Relaxed structures: NiMoF6

A uniaxial stress strained NiMoF6 along [0001]. Positive strain is tensile. The atoms and the rest of the lattice relaxed, so that the only stress is the imposed one.

NiMoF6 (R-3), spin-polarized, relaxed in PBEsol:
{"group": "R-3", "cell": {"a": 5.046, "c": 13.813}, "sites": [["F", "18f", 0.0103, 0.3742, 0.2504], ["Mo", "3b", 0, 0, 0.5], ["Ni", "3a", 0, 0, 0]]}

NiMoF6 (R-3), -1.2% uniaxial strain along [0001], spin-polarized, relaxed in HSE06:
{"group": "R-3", "cell": {"a": 5.246, "c": 13.731}, "sites": [["F", "18f", 0.009, 0.61, 0.2505], ["Mo", "3b", 0, 0, 0.5], ["Ni", "3a", 0, 0, 0]]}

NiMoF6 (R-3), -1.2% uniaxial strain along [0001], spin-polarized, relaxed in PBEsol:
{"group": "R-3", "cell": {"a": 5.077, "c": 13.648}, "sites": [["F", "18f", 0.0107, 0.6354, 0.2507], ["Mo", "3b", 0, 0, 0.5], ["Ni", "3a", 0, 0, 0]]}

NiMoF6 (R-3), -1.2% uniaxial strain along [0001], spin-polarized, relaxed in r2SCAN:
{"group": "R-3", "cell": {"a": 5.039, "c": 13.751}, "sites": [["F", "18f", 0.0072, 0.6388, 0.2509], ["Mo", "3b", 0, 0, 0.5], ["Ni", "3a", 0, 0, 0]]}

NiMoF6 (R-3), +1.2% uniaxial strain along [0001], spin-polarized, relaxed in HSE06:
{"group": "R-3", "cell": {"a": 5.179, "c": 14.065}, "sites": [["F", "18f", 0.0083, 0.6121, 0.2499], ["Mo", "3b", 0, 0, 0.5], ["Ni", "3a", 0, 0, 0]]}

NiMoF6 (R-3), +1.2% uniaxial strain along [0001], spin-polarized, relaxed in PBEsol:
{"group": "R-3", "cell": {"a": 5.015, "c": 13.979}, "sites": [["F", "18f", 0.0098, 0.3731, 0.25], ["Mo", "3b", 0, 0, 0.5], ["Ni", "3a", 0, 0, 0]]}

NiMoF6 (R-3), +1.2% uniaxial strain along [0001], spin-polarized, relaxed in r2SCAN:
{"group": "R-3", "cell": {"a": 4.976, "c": 14.085}, "sites": [["F", "18f", 0.0067, 0.6405, 0.2504], ["Mo", "3b", 0, 0, 0.5], ["Ni", "3a", 0, 0, 0]]}

NiMoF6 (R-3), +2.4% uniaxial strain along [0001], spin-polarized, relaxed in HSE06:
{"group": "R-3", "cell": {"a": 5.146, "c": 14.231}, "sites": [["F", "18f", 0.008, 0.3948, 0.2496], ["Mo", "3b", 0, 0, 0.5], ["Ni", "3a", 0, 0, 0]]}

NiMoF6 (R-3), +2.4% uniaxial strain along [0001], spin-polarized, relaxed in PBEsol:
{"group": "R-3", "cell": {"a": 4.984, "c": 14.145}, "sites": [["F", "18f", 0.0093, 0.6373, 0.2497], ["Mo", "3b", 0, 0, 0.5], ["Ni", "3a", 0, 0, 0]]}

NiMoF6 (R-3), +2.4% uniaxial strain along [0001], spin-polarized, relaxed in r2SCAN:
{"group": "R-3", "cell": {"a": 4.946, "c": 14.252}, "sites": [["F", "18f", 0.0064, 0.3653, 0.2502], ["Mo", "3b", 0, 0, 0.5], ["Ni", "3a", 0, 0, 0]]}

NiMoF6 (R-3), +2.4% uniaxial strain along [0001], other dimensions held, spin-polarized, relaxed in HSE06:
{"group": "R-3", "cell": {"a": 5.215, "c": 14.231}, "sites": [["F", "18f", 0.008, 0.4049, 0.2496], ["Mo", "3b", 0, 0, 0.5], ["Ni", "3a", 0, 0, 0]]}

NiMoF6 (R-3), +2.4% uniaxial strain along [0001], other dimensions held, spin-polarized, relaxed in PBEsol:
{"group": "R-3", "cell": {"a": 5.046, "c": 14.145}, "sites": [["F", "18f", 0.0096, 0.6299, 0.2496], ["Mo", "3b", 0, 0, 0.5], ["Ni", "3a", 0, 0, 0]]}

NiMoF6 (R-3), +2.4% uniaxial strain along [0001], other dimensions held, spin-polarized, relaxed in r2SCAN:
{"group": "R-3", "cell": {"a": 5.006, "c": 14.252}, "sites": [["F", "18f", 0.0064, 0.6337, 0.2501], ["Mo", "3b", 0, 0, 0.5], ["Ni", "3a", 0, 0, 0]]}
